Relaxed structures from a DFT study of Mo at the (21-31) twin boundary in hcp Ru

They can include metastable forms and reference structures, such as a clean host or a free molecule. Learned potentials proposed many of the starting structures, and made any amorphous part.

A slab (MoRu167, net moment 7.3 μB), relaxed in r2SCAN with the first 24 atoms held:
168
Lattice="8.6692 6.1701 0 -6.474 6.1701 0 0 0 36.56" pbc="T T F"
Ru -3.426 5.297 16.71
Ru 1.621 5.297 16.71
Ru 6.669 5.297 16.71
Ru -2.357 2.965 16.772
Ru 2.691 2.965 16.772
Ru 1.265 9.135 16.772
Ru 0.242 3.263 17.549
Ru -1.184 9.433 17.549
Ru 3.864 9.433 17.549
Ru -5.107 6.9 17.895
Ru -0.059 6.9 17.895
Ru 4.989 6.9 17.895
Ru -2.416 6.271 18.692
Ru 2.632 6.271 18.692
Ru 7.679 6.271 18.692
Ru -1.924 2.556 19.03
Ru 3.123 2.556 19.03
Ru 1.697 8.726 19.03
Ru -0.541 4.71 19.712
Ru 4.506 4.71 19.712
Ru 3.08 10.88 19.712
Ru 0.541 2.297 19.809
Ru -0.885 8.467 19.809
Ru 4.162 8.467 19.809
Ru -5.606 5.984 6.493
Mo -0.604 5.967 6.514
Ru 4.494 5.989 6.494
Ru 0.587 3.582 6.624
Ru -0.884 9.746 6.611
Ru 4.205 9.745 6.621
Ru -1.933 3.946 7.242
Ru 3.101 3.957 7.245
Ru 1.697 10.112 7.258
Ru -0.892 1.526 7.421
Ru -2.306 7.689 7.408
Ru 2.734 7.7 7.415
Ru 1.651 1.752 8.116
Ru 0.224 7.946 8.085
Ru 5.265 7.909 8.117
Ru -3.784 5.569 8.192
Ru 1.247 5.578 8.192
Ru 6.314 5.559 8.198
Ru 3.798 5.823 8.94
Ru 2.361 11.988 8.941
Ru -1.263 5.811 8.956
Ru -0.17 3.416 9.072
Ru -1.598 9.587 9.077
Ru 3.458 9.58 9.081
Ru -2.702 3.727 9.815
Ru 2.352 3.714 9.817
Ru 0.925 9.903 9.822
Ru -3.042 7.486 9.986
Ru 2.006 7.488 9.971
Ru 7.053 7.487 9.976
Ru 0.906 1.62 10.699
Ru -0.518 7.787 10.696
Ru 4.529 7.784 10.704
Ru -4.492 5.387 10.827
Ru 0.556 5.386 10.831
Ru 5.603 5.385 10.829
Ru -1.97 5.67 11.574
Ru 3.083 5.67 11.557
Ru 1.654 11.838 11.555
Ru -0.89 3.261 11.706
Ru 4.16 3.26 11.705
Ru 2.735 9.429 11.709
Ru -3.42 3.567 12.401
Ru 1.628 3.57 12.402
Ru 0.203 9.739 12.402
Ru -3.766 7.319 12.572
Ru 1.283 7.316 12.567
Ru 6.331 7.316 12.571
Ru 0.184 1.43 13.315
Ru -1.241 7.6 13.314
Ru 3.804 7.598 13.315
Ru -5.233 5.206 13.442
Ru -0.182 5.206 13.447
Ru 4.863 5.205 13.445
Ru -2.699 5.507 14.164
Ru 2.348 5.505 14.167
Ru 7.395 5.505 14.168
Ru -1.616 3.085 14.281
Ru 3.431 3.085 14.281
Ru 2.005 9.255 14.281
Ru 0.882 3.382 14.972
Ru -0.544 9.553 14.973
Ru 4.504 9.552 14.971
Ru -4.456 7.173 15.222
Ru 0.592 7.174 15.223
Ru 5.64 7.173 15.223
Ru -0.496 1.284 15.956
Ru -0.885 5.069 16.048
Ru 4.163 5.07 16.05
Ru -1.922 7.455 15.955
Ru 3.126 7.456 15.956
Ru 2.737 11.239 16.048
Ru -3.024 4.407 20.518
Ru 2.023 4.407 20.518
Ru 0.597 10.577 20.518
Ru -4.125 6.786 20.627
Ru 0.923 6.786 20.627
Ru 5.97 6.786 20.627
Ru -0.169 0.356 21.377
Ru -1.596 6.526 21.377
Ru 3.452 6.526 21.377
Ru -1.253 2.749 21.593
Ru 3.794 2.749 21.593
Ru 2.368 8.919 21.593
Ru 1.266 2.454 22.278
Ru -0.16 8.624 22.278
Ru 4.887 8.624 22.278
Ru -4.869 4.862 22.37
Ru 0.179 4.862 22.37
Ru 5.226 4.862 22.37
Ru -2.346 4.566 23.111
Ru 2.702 4.566 23.111
Ru 1.276 10.736 23.111
Ru -3.411 6.968 23.261
Ru 1.637 6.968 23.261
Ru 6.685 6.968 23.261
Ru 0.539 0.504 23.982
Ru -0.888 6.674 23.982
Ru 4.16 6.674 23.982
Ru -0.539 2.925 24.152
Ru -1.965 9.095 24.152
Ru 3.083 9.095 24.152
Ru 1.99 2.623 24.859
Ru 0.563 8.793 24.859
Ru 5.611 8.793 24.859
Ru -4.138 5.031 24.991
Ru 0.91 5.031 24.991
Ru 5.958 5.031 24.991
Ru -1.613 4.742 25.731
Ru 3.435 4.742 25.731
Ru 2.008 10.912 25.731
Ru -2.683 7.146 25.862
Ru 2.365 7.146 25.862
Ru 7.413 7.146 25.862
Ru -5.206 6.845 26.582
Ru -0.158 6.845 26.582
Ru 4.89 6.845 26.582
Ru 0.179 3.086 26.747
Ru -1.247 9.256 26.747
Ru 3.801 9.256 26.747
Ru -2.333 2.772 27.479
Ru 2.715 2.772 27.479
Ru 1.288 8.942 27.479
Ru -3.43 5.179 27.615
Ru 1.618 5.179 27.615
Ru 6.666 5.179 27.615
Ru -0.52 1.114 28.449
Ru -0.904 4.925 28.359
Ru 4.144 4.925 28.359
Ru -1.947 7.284 28.449
Ru 3.101 7.284 28.45
Ru 2.718 11.095 28.359
Ru -4.483 7.058 29.141
Ru 0.564 7.058 29.141
Ru 5.612 7.058 29.141
Ru 0.95 3.299 29.302
Ru -0.476 9.469 29.302
Ru 4.572 9.469 29.302
Ru -1.595 2.935 29.937
Ru 3.453 2.935 29.937
Ru 2.026 9.105 29.937
Ru -2.725 5.342 30.063
Ru 2.322 5.341 30.063
Ru 7.37 5.342 30.063

A slab (MoRu167, net moment 8.1 μB), relaxed in r2SCAN with the first 24 atoms held:
168
Lattice="8.6692 6.1701 0 -6.474 6.1701 0 0 0 36.56" pbc="T T F"
Ru -3.426 5.297 16.71
Ru 1.621 5.297 16.71
Ru 6.669 5.297 16.71
Ru -2.357 2.965 16.772
Ru 2.691 2.965 16.772
Ru 1.265 9.135 16.772
Ru 0.242 3.263 17.549
Ru -1.184 9.433 17.549
Ru 3.864 9.433 17.549
Ru -5.107 6.9 17.895
Ru -0.059 6.9 17.895
Ru 4.989 6.9 17.895
Ru -2.416 6.271 18.692
Ru 2.632 6.271 18.692
Ru 7.679 6.271 18.692
Ru -1.924 2.556 19.03
Ru 3.123 2.556 19.03
Ru 1.697 8.726 19.03
Ru -0.541 4.71 19.712
Ru 4.506 4.71 19.712
Ru 3.08 10.88 19.712
Ru 0.541 2.297 19.809
Ru -0.885 8.467 19.809
Ru 4.162 8.467 19.809
Ru -5.607 5.982 6.497
Ru -0.56 5.982 6.497
Ru 4.488 5.982 6.497
Ru 0.575 3.576 6.624
Ru -0.851 9.746 6.624
Ru 4.197 9.746 6.624
Ru -1.929 3.941 7.256
Ru 3.119 3.941 7.256
Ru 1.692 10.111 7.256
Ru -0.891 1.531 7.42
Ru -2.317 7.701 7.42
Ru 2.73 7.701 7.42
Ru 1.646 1.753 8.11
Ru 0.22 7.923 8.11
Ru 5.267 7.923 8.11
Ru -3.785 5.565 8.199
Ru 1.263 5.565 8.199
Ru 6.31 5.565 8.199
Ru -1.263 5.819 8.944
Ru 3.785 5.819 8.944
Ru 2.359 11.989 8.944
Ru -0.165 3.411 9.081
Ru -1.591 9.581 9.081
Ru 3.457 9.581 9.081
Ru -2.7 3.725 9.815
Ru 2.347 3.725 9.815
Ru 0.921 9.895 9.815
Ru -3.04 7.487 9.979
Ru 2.008 7.487 9.979
Ru 7.055 7.487 9.979
Ru 0.909 1.616 10.702
Ru -0.517 7.786 10.702
Ru 4.53 7.786 10.702
Ru -4.491 5.386 10.828
Ru 0.556 5.386 10.828
Ru 5.604 5.386 10.828
Ru -1.967 5.671 11.559
Ru 3.081 5.671 11.559
Ru 1.655 11.841 11.559
Ru -0.89 3.261 11.707
Ru 4.158 3.261 11.707
Ru 2.732 9.431 11.707
Ru -3.419 3.569 12.402
Ru 1.629 3.568 12.402
Ru 0.202 9.739 12.402
Ru -3.765 7.316 12.572
Ru 1.283 7.316 12.572
Ru 6.331 7.316 12.572
Ru 0.184 1.429 13.315
Ru -1.242 7.599 13.315
Ru 3.806 7.599 13.315
Ru -5.232 5.205 13.444
Ru -0.184 5.205 13.444
Ru 4.863 5.206 13.444
Ru -2.7 5.505 14.168
Ru 2.348 5.505 14.168
Ru 7.395 5.505 14.168
Ru -1.617 3.084 14.281
Ru 3.431 3.084 14.281
Ru 2.004 9.254 14.281
Ru 0.882 3.383 14.972
Ru -0.545 9.553 14.972
Ru 4.503 9.553 14.972
Ru -4.456 7.173 15.224
Ru 0.592 7.173 15.223
Ru 5.639 7.173 15.223
Ru -0.496 1.285 15.956
Ru -0.885 5.07 16.049
Ru 4.163 5.07 16.049
Ru -1.922 7.455 15.956
Ru 3.125 7.455 15.956
Ru 2.737 11.24 16.049
Ru -3.025 4.406 20.518
Ru 2.024 4.407 20.519
Ru 0.597 10.577 20.519
Ru -4.125 6.786 20.629
Ru 0.923 6.786 20.627
Ru 5.971 6.786 20.627
Ru -0.168 0.356 21.377
Ru -1.595 6.526 21.379
Ru 3.452 6.525 21.377
Ru 3.795 2.749 21.594
Ru -1.252 2.75 21.596
Ru 2.368 8.919 21.593
Ru 1.268 2.454 22.276
Ru -0.161 8.623 22.279
Ru 4.886 8.625 22.28
Ru -4.869 4.864 22.369
Ru 0.178 4.863 22.37
Ru 5.225 4.861 22.37
Ru -2.348 4.569 23.11
Ru 2.701 4.564 23.114
Ru 1.276 10.735 23.113
Ru -3.411 6.969 23.263
Ru 1.637 6.968 23.26
Ru 6.683 6.967 23.258
Ru 0.538 0.504 23.981
Ru -0.887 6.672 23.983
Ru 4.162 6.673 23.979
Ru -0.542 2.926 24.143
Ru -1.964 9.093 24.155
Ru 3.082 9.092 24.156
Ru 1.987 2.624 24.865
Ru 0.564 8.795 24.856
Ru 5.61 8.793 24.86
Ru -4.139 5.032 24.994
Ru 0.91 5.03 24.994
Ru 5.959 5.029 24.989
Ru -1.614 4.741 25.731
Ru 3.44 4.743 25.731
Ru 2.006 10.913 25.731
Ru -2.685 7.144 25.868
Ru 7.411 7.147 25.862
Ru 2.365 7.153 25.858
Ru -5.212 6.85 26.587
Ru -0.162 6.846 26.586
Ru 4.889 6.842 26.579
Ru 0.17 3.077 26.744
Ru -1.233 9.25 26.748
Ru 3.803 9.258 26.75
Ru -2.335 2.769 27.488
Ru 2.693 2.782 27.484
Ru 1.285 8.941 27.479
Ru -3.434 5.179 27.613
Ru 1.633 5.201 27.608
Ru 6.665 5.175 27.616
Ru -0.527 1.112 28.448
Ru -0.899 4.92 28.358
Ru 4.134 4.925 28.36
Ru 3.1 7.29 28.448
Ru 2.72 11.096 28.36
Ru -1.959 7.294 28.457
Ru -4.478 7.04 29.143
Ru 5.608 7.049 29.138
Ru 0.57 7.044 29.151
Mo 0.927 3.317 29.323
Ru -0.464 9.461 29.294
Ru 4.569 9.485 29.305
Ru 2.032 9.098 29.942
Ru -1.61 2.921 29.965
Ru 3.454 2.969 29.965
Ru -2.693 5.337 30.067
Ru 2.332 5.322 30.083
Ru 7.367 5.348 30.067

A slab (MoRu167, net moment 2.8 μB), relaxed in r2SCAN with the first 24 atoms held:
168
Lattice="8.6692 6.1701 0 -6.474 6.1701 0 0 0 36.56" pbc="T T F"
Ru -3.426 5.297 16.71
Ru 1.621 5.297 16.71
Ru 6.669 5.297 16.71
Ru -2.357 2.965 16.772
Ru 2.691 2.965 16.772
Ru 1.265 9.135 16.772
Ru 0.242 3.263 17.549
Ru -1.184 9.433 17.549
Ru 3.864 9.433 17.549
Ru -5.107 6.9 17.895
Ru -0.059 6.9 17.895
Ru 4.989 6.9 17.895
Ru -2.416 6.271 18.692
Ru 2.632 6.271 18.692
Ru 7.679 6.271 18.692
Ru -1.924 2.556 19.03
Ru 3.123 2.556 19.03
Ru 1.697 8.726 19.03
Ru -0.541 4.71 19.712
Ru 4.506 4.71 19.712
Ru 3.08 10.88 19.712
Ru 0.541 2.297 19.809
Ru -0.885 8.467 19.809
Ru 4.162 8.467 19.809
Ru -5.609 5.988 6.494
Ru -0.56 5.984 6.496
Ru 4.49 5.985 6.495
Ru 0.569 3.568 6.617
Ru -0.846 9.749 6.623
Ru 4.199 9.741 6.618
Ru -1.928 3.945 7.256
Ru 3.121 3.941 7.257
Ru 1.694 10.115 7.255
Ru -0.901 1.529 7.425
Ru -2.319 7.7 7.419
Ru 2.723 7.699 7.423
Ru 1.646 1.754 8.111
Ru 0.218 7.92 8.11
Ru 5.265 7.922 8.115
Ru -3.785 5.567 8.197
Ru 1.265 5.563 8.197
Ru 6.312 5.565 8.199
Ru -1.262 5.819 8.944
Ru 3.785 5.819 8.943
Ru 2.359 11.989 8.943
Ru -0.166 3.413 9.081
Ru -1.591 9.58 9.082
Ru 3.456 9.583 9.082
Ru -2.703 3.725 9.814
Ru 2.346 3.725 9.814
Ru 0.92 9.895 9.815
Ru -3.04 7.487 9.978
Ru 2.008 7.486 9.977
Ru 7.056 7.487 9.979
Ru 0.91 1.617 10.702
Ru -0.517 7.786 10.703
Ru 4.53 7.786 10.702
Ru -4.491 5.386 10.828
Ru 0.556 5.385 10.828
Ru 5.604 5.386 10.828
Ru -1.967 5.671 11.559
Ru 3.081 5.671 11.559
Ru 1.655 11.841 11.559
Ru -0.89 3.261 11.706
Ru 4.158 3.261 11.706
Ru 2.732 9.43 11.706
Ru -3.419 3.569 12.402
Ru 1.629 3.568 12.402
Ru 0.203 9.738 12.402
Ru -3.765 7.316 12.571
Ru 1.283 7.316 12.572
Ru 6.33 7.316 12.572
Ru 0.184 1.429 13.315
Ru -1.242 7.599 13.315
Ru 3.805 7.599 13.315
Ru -5.232 5.206 13.444
Ru -0.184 5.205 13.444
Ru 4.863 5.206 13.444
Ru -2.7 5.505 14.167
Ru 2.348 5.504 14.168
Ru 7.395 5.505 14.167
Ru -1.617 3.085 14.281
Ru 3.431 3.084 14.281
Ru 2.005 9.255 14.281
Ru 0.881 3.383 14.972
Ru -0.545 9.552 14.972
Ru 4.503 9.553 14.972
Ru -4.456 7.173 15.223
Ru 0.592 7.173 15.223
Ru 5.639 7.173 15.223
Ru -0.496 1.285 15.956
Ru -0.884 5.07 16.049
Ru 4.163 5.069 16.049
Ru -1.922 7.455 15.956
Ru 3.125 7.455 15.956
Ru 2.737 11.24 16.049
Ru -3.025 4.408 20.518
Ru 2.024 4.408 20.518
Ru 0.596 10.577 20.517
Ru -4.125 6.786 20.625
Ru 0.923 6.786 20.627
Ru 5.971 6.785 20.627
Ru -0.17 0.356 21.377
Ru -1.595 6.526 21.378
Ru 3.452 6.526 21.376
Ru -1.255 2.749 21.591
Ru 3.795 2.749 21.594
Ru 2.368 8.92 21.592
Ru 1.265 2.453 22.276
Ru -0.16 8.625 22.278
Ru 4.887 8.623 22.28
Ru -4.868 4.863 22.372
Ru 0.18 4.86 22.369
Ru 5.225 4.863 22.371
Ru -2.345 4.566 23.112
Ru 2.702 4.566 23.114
Ru 1.275 10.736 23.11
Ru -3.41 6.968 23.262
Ru 1.635 6.969 23.263
Ru 6.687 6.971 23.262
Ru 0.539 0.504 23.985
Ru -0.881 6.672 23.978
Ru 4.161 6.68 23.98
Ru 3.084 9.097 24.149
Ru -0.54 2.923 24.153
Ru -1.966 9.094 24.159
Ru 1.989 2.628 24.85
Ru 0.569 8.794 24.856
Ru 5.61 8.794 24.861
Ru -4.138 5.031 24.993
Ru 0.909 5.03 24.995
Ru 5.955 5.03 24.989
Ru -1.612 4.744 25.734
Ru 3.431 4.749 25.725
Ru 2 10.903 25.725
Ru -2.686 7.146 25.864
Ru 2.361 7.147 25.866
Ru 7.41 7.146 25.864
Ru -5.211 6.837 26.593
Ru 4.888 6.846 26.585
Ru -0.174 6.855 26.586
Ru 0.174 3.082 26.744
Ru 3.797 9.258 26.745
Ru -1.239 9.262 26.751
Ru -2.345 2.777 27.483
Mo 2.708 2.77 27.499
Ru 1.293 8.943 27.486
Ru -3.432 5.185 27.623
Ru 1.619 5.186 27.62
Ru 6.665 5.18 27.614
Ru -0.894 4.911 28.355
Ru 4.148 4.927 28.38
Ru 3.097 7.287 28.447
Ru 2.713 11.097 28.355
Ru -0.521 1.12 28.453
Ru -1.936 7.272 28.474
Ru 0.57 7.059 29.147
Ru 5.607 7.065 29.144
Ru -4.494 7.037 29.163
Ru 0.954 3.291 29.324
Ru -0.472 9.476 29.305
Ru 4.568 9.476 29.303
Ru -1.624 2.927 29.946
Ru 2.026 9.111 29.949
Ru 3.47 2.95 29.96
Ru -2.705 5.338 30.071
Ru 2.323 5.351 30.071
Ru 7.37 5.352 30.067

A slab (MoRu167, net moment 0.3 μB), relaxed in r2SCAN with the first 24 atoms held:
168
Lattice="8.6692 6.1701 0 -6.474 6.1701 0 0 0 36.56" pbc="T T F"
Ru -3.426 5.297 16.71
Ru 1.621 5.297 16.71
Ru 6.669 5.297 16.71
Ru -2.357 2.965 16.772
Ru 2.691 2.965 16.772
Ru 1.265 9.135 16.772
Ru 0.242 3.263 17.549
Ru -1.184 9.433 17.549
Ru 3.864 9.433 17.549
Ru -5.107 6.9 17.895
Ru -0.059 6.9 17.895
Ru 4.989 6.9 17.895
Ru -2.416 6.271 18.692
Ru 2.632 6.271 18.692
Ru 7.679 6.271 18.692
Ru -1.924 2.556 19.03
Ru 3.123 2.556 19.03
Ru 1.697 8.726 19.03
Ru -0.541 4.71 19.712
Ru 4.506 4.71 19.712
Ru 3.08 10.88 19.712
Ru 0.541 2.297 19.809
Ru -0.885 8.467 19.809
Ru 4.162 8.467 19.809
Ru -5.609 5.988 6.494
Ru -0.56 5.984 6.496
Ru 4.49 5.985 6.495
Ru 0.568 3.568 6.618
Ru -0.846 9.749 6.623
Ru 4.199 9.742 6.618
Ru -1.928 3.944 7.256
Ru 3.121 3.941 7.258
Ru 1.694 10.115 7.255
Ru -0.9 1.529 7.425
Ru -2.318 7.7 7.42
Ru 2.724 7.699 7.423
Ru 1.646 1.754 8.111
Ru 0.219 7.919 8.11
Ru 5.266 7.922 8.115
Ru -3.785 5.566 8.197
Ru 1.265 5.562 8.197
Ru 6.312 5.565 8.199
Ru -1.263 5.82 8.944
Ru 3.785 5.819 8.943
Ru 2.359 11.989 8.943
Ru -0.166 3.413 9.081
Ru -1.591 9.58 9.082
Ru 3.456 9.583 9.081
Ru -2.702 3.725 9.815
Ru 2.347 3.725 9.815
Ru 0.921 9.894 9.816
Ru -3.04 7.487 9.979
Ru 2.008 7.486 9.977
Ru 7.056 7.486 9.979
Ru 0.91 1.617 10.702
Ru -0.517 7.786 10.703
Ru 4.53 7.786 10.702
Ru -4.491 5.386 10.828
Ru 0.556 5.385 10.828
Ru 5.604 5.386 10.828
Ru -1.967 5.671 11.559
Ru 3.081 5.671 11.559
Ru 1.655 11.841 11.559
Ru -0.889 3.261 11.706
Ru 4.158 3.26 11.707
Ru 2.732 9.43 11.706
Ru -3.419 3.569 12.402
Ru 1.629 3.568 12.402
Ru 0.203 9.738 12.402
Ru -3.765 7.316 12.571
Ru 1.283 7.316 12.572
Ru 6.33 7.316 12.572
Ru 0.184 1.429 13.315
Ru -1.242 7.599 13.315
Ru 3.805 7.599 13.315
Ru -5.232 5.206 13.444
Ru -0.184 5.205 13.444
Ru 4.863 5.205 13.444
Ru -2.7 5.505 14.168
Ru 2.348 5.504 14.168
Ru 7.395 5.505 14.168
Ru -1.617 3.084 14.281
Ru 3.431 3.084 14.281
Ru 2.005 9.254 14.281
Ru 0.881 3.383 14.972
Ru -0.545 9.553 14.972
Ru 4.503 9.553 14.972
Ru -4.456 7.173 15.224
Ru 0.591 7.173 15.223
Ru 5.639 7.173 15.223
Ru -0.497 1.285 15.956
Ru -0.884 5.069 16.049
Ru 4.163 5.069 16.049
Ru -1.922 7.455 15.957
Ru 3.125 7.455 15.956
Ru 2.737 11.24 16.049
Ru -3.024 4.407 20.523
Ru 2.023 4.407 20.519
Ru 0.598 10.577 20.519
Ru -4.125 6.786 20.628
Ru 0.923 6.786 20.626
Ru 5.971 6.786 20.627
Ru -0.169 0.356 21.378
Ru -1.595 6.526 21.376
Ru 3.452 6.526 21.377
Ru -1.253 2.748 21.591
Ru 3.795 2.75 21.593
Ru 2.368 8.919 21.594
Ru 1.267 2.455 22.277
Ru -0.159 8.626 22.277
Ru 4.887 8.624 22.277
Ru -4.872 4.862 22.37
Ru 0.178 4.863 22.371
Ru 5.226 4.864 22.371
Ru -2.347 4.564 23.106
Ru 2.702 4.567 23.113
Ru 1.275 10.735 23.114
Ru -3.41 6.966 23.258
Ru 1.635 6.968 23.262
Ru 6.684 6.968 23.262
Ru 0.539 0.505 23.981
Ru -0.888 6.673 23.984
Ru 4.159 6.673 23.981
Ru -0.538 2.927 24.153
Ru -1.966 9.096 24.154
Ru 3.085 9.098 24.153
Ru 1.994 2.621 24.855
Ru 0.565 8.796 24.862
Ru 5.611 8.794 24.865
Ru -4.137 5.03 24.992
Ru 0.907 5.029 24.995
Ru 5.96 5.033 24.989
Ru -1.61 4.747 25.729
Ru 3.438 4.744 25.727
Ru 2.009 10.913 25.73
Ru -2.681 7.145 25.864
Ru 2.363 7.144 25.864
Ru 7.412 7.146 25.864
Ru -5.207 6.848 26.584
Ru 4.886 6.84 26.582
Ru -0.167 6.85 26.576
Ru 0.183 3.075 26.739
Ru 3.797 9.253 26.748
Ru -1.251 9.26 26.752
Ru -2.337 2.771 27.488
Ru 2.696 2.78 27.476
Ru 1.285 8.95 27.481
Ru -3.435 5.174 27.613
Ru 1.629 5.186 27.616
Ru 6.661 5.182 27.611
Mo -0.919 4.913 28.433
Ru 4.139 4.924 28.374
Ru -1.956 7.292 28.44
Ru 3.096 7.287 28.449
Ru 2.713 11.102 28.364
Ru -0.524 1.122 28.456
Ru -4.47 7.035 29.13
Ru 5.601 7.048 29.139
Ru 0.566 7.08 29.142
Ru 0.944 3.283 29.313
Ru -0.482 9.479 29.308
Ru 4.574 9.472 29.301
Ru 3.459 2.936 29.945
Ru 2.029 9.115 29.945
Ru -1.608 2.923 29.967
Ru -2.733 5.344 30.094
Ru 2.276 5.342 30.068
Ru 7.372 5.35 30.064

A slab (MoRu167, net moment 1.5 μB), relaxed in r2SCAN with the first 24 atoms held:
168
Lattice="8.6692 6.1701 0 -6.474 6.1701 0 0 0 36.56" pbc="T T F"
Ru -3.426 5.297 16.71
Ru 1.621 5.297 16.71
Ru 6.669 5.297 16.71
Ru -2.357 2.965 16.772
Ru 2.691 2.965 16.772
Ru 1.265 9.135 16.772
Ru 0.242 3.263 17.549
Ru -1.184 9.433 17.549
Ru 3.864 9.433 17.549
Ru -5.107 6.9 17.895
Ru -0.059 6.9 17.895
Ru 4.989 6.9 17.895
Ru -2.416 6.271 18.692
Ru 2.632 6.271 18.692
Ru 7.679 6.271 18.692
Ru -1.924 2.556 19.03
Ru 3.123 2.556 19.03
Ru 1.697 8.726 19.03
Ru -0.541 4.71 19.712
Ru 4.506 4.71 19.712
Ru 3.08 10.88 19.712
Ru 0.541 2.297 19.809
Ru -0.885 8.467 19.809
Ru 4.162 8.467 19.809
Ru -5.61 5.986 6.493
Mo -0.598 5.961 6.513
Ru 4.496 5.991 6.492
Ru 0.583 3.585 6.626
Ru -0.878 9.75 6.612
Ru 4.198 9.737 6.617
Ru -1.935 3.944 7.243
Ru 3.1 3.957 7.244
Ru 1.694 10.114 7.256
Ru -0.892 1.528 7.421
Ru -2.303 7.689 7.405
Ru 2.727 7.698 7.42
Ru 1.652 1.752 8.113
Ru 0.223 7.942 8.087
Ru 5.264 7.911 8.119
Ru -3.785 5.569 8.19
Ru 1.248 5.576 8.194
Ru 6.313 5.561 8.199
Ru 3.797 5.822 8.939
Ru 2.361 11.988 8.941
Ru -1.263 5.811 8.955
Ru -0.171 3.414 9.073
Ru -1.597 9.586 9.076
Ru 3.456 9.582 9.081
Ru -2.704 3.727 9.815
Ru 2.352 3.714 9.818
Ru 0.924 9.903 9.822
Ru -3.043 7.486 9.985
Ru 2.006 7.488 9.971
Ru 7.054 7.488 9.977
Ru 0.907 1.62 10.699
Ru -0.519 7.787 10.697
Ru 4.528 7.785 10.703
Ru -4.493 5.387 10.827
Ru 0.555 5.385 10.831
Ru 5.603 5.386 10.829
Ru -1.971 5.67 11.573
Ru 3.082 5.67 11.557
Ru 1.653 11.838 11.555
Ru -0.891 3.261 11.707
Ru 4.159 3.26 11.706
Ru 2.735 9.429 11.708
Ru -3.42 3.568 12.402
Ru 1.628 3.569 12.402
Ru 0.203 9.739 12.402
Ru -3.767 7.319 12.571
Ru 1.283 7.316 12.568
Ru 6.33 7.316 12.571
Ru 0.184 1.43 13.314
Ru -1.241 7.6 13.314
Ru 3.804 7.598 13.316
Ru -5.233 5.206 13.442
Ru -0.182 5.206 13.447
Ru 4.863 5.205 13.445
Ru -2.699 5.506 14.164
Ru 2.348 5.505 14.167
Ru 7.395 5.505 14.167
Ru -1.616 3.085 14.281
Ru 3.431 3.085 14.281
Ru 2.005 9.255 14.281
Ru 0.881 3.382 14.972
Ru -0.545 9.553 14.973
Ru 4.504 9.553 14.971
Ru -4.456 7.173 15.222
Ru 0.592 7.173 15.223
Ru 5.64 7.173 15.223
Ru -0.496 1.284 15.956
Ru -0.885 5.069 16.048
Ru 4.163 5.07 16.05
Ru -1.922 7.455 15.955
Ru 3.126 7.456 15.956
Ru 2.737 11.239 16.048
Ru -3.024 4.407 20.518
Ru 2.023 4.407 20.518
Ru 0.597 10.577 20.518
Ru -4.125 6.786 20.627
Ru 0.923 6.786 20.627
Ru 5.971 6.786 20.627
Ru -0.17 0.356 21.377
Ru -1.596 6.526 21.377
Ru 3.452 6.526 21.377
Ru -1.253 2.749 21.593
Ru 3.794 2.749 21.593
Ru 2.368 8.919 21.593
Ru 1.266 2.454 22.278
Ru -0.16 8.624 22.278
Ru 4.887 8.624 22.278
Ru -4.869 4.863 22.37
Ru 0.178 4.863 22.37
Ru 5.226 4.863 22.37
Ru -2.346 4.566 23.111
Ru 2.702 4.566 23.111
Ru 1.276 10.736 23.112
Ru -3.411 6.968 23.261
Ru 1.636 6.968 23.261
Ru 6.684 6.968 23.261
Ru 0.538 0.504 23.981
Ru -0.888 6.674 23.981
Ru 4.16 6.674 23.982
Ru -0.538 2.925 24.153
Ru -1.965 9.096 24.152
Ru 3.083 9.095 24.153
Ru 1.99 2.623 24.86
Ru 0.563 8.793 24.86
Ru 5.611 8.793 24.86
Ru -4.138 5.031 24.991
Ru 0.91 5.031 24.991
Ru 5.958 5.031 24.991
Ru -1.613 4.742 25.731
Ru 3.434 4.742 25.731
Ru 2.008 10.912 25.731
Ru -2.683 7.146 25.862
Ru 2.365 7.146 25.863
Ru 7.413 7.145 25.861
Ru -5.206 6.844 26.583
Ru -0.158 6.845 26.581
Ru 4.89 6.846 26.582
Ru 0.179 3.086 26.746
Ru -1.249 9.256 26.747
Ru 3.8 9.256 26.747
Ru -2.333 2.77 27.478
Ru 2.714 2.773 27.479
Ru 1.287 8.943 27.479
Ru -3.43 5.178 27.616
Ru 1.618 5.179 27.616
Ru 6.665 5.18 27.615
Ru -0.522 1.111 28.449
Ru -0.903 4.924 28.358
Ru 4.143 4.926 28.36
Ru -1.949 7.283 28.445
Ru 3.101 7.285 28.448
Ru 2.72 11.092 28.361
Ru -4.49 7.056 29.139
Ru 0.555 7.056 29.136
Ru 5.611 7.058 29.143
Ru 0.952 3.303 29.303
Ru -0.475 9.472 29.302
Ru 4.574 9.469 29.301
Ru -1.59 2.938 29.938
Ru 3.455 2.931 29.943
Ru 2.019 9.098 29.943
Ru -2.724 5.345 30.065
Ru 2.32 5.348 30.066
Ru 7.369 5.344 30.064
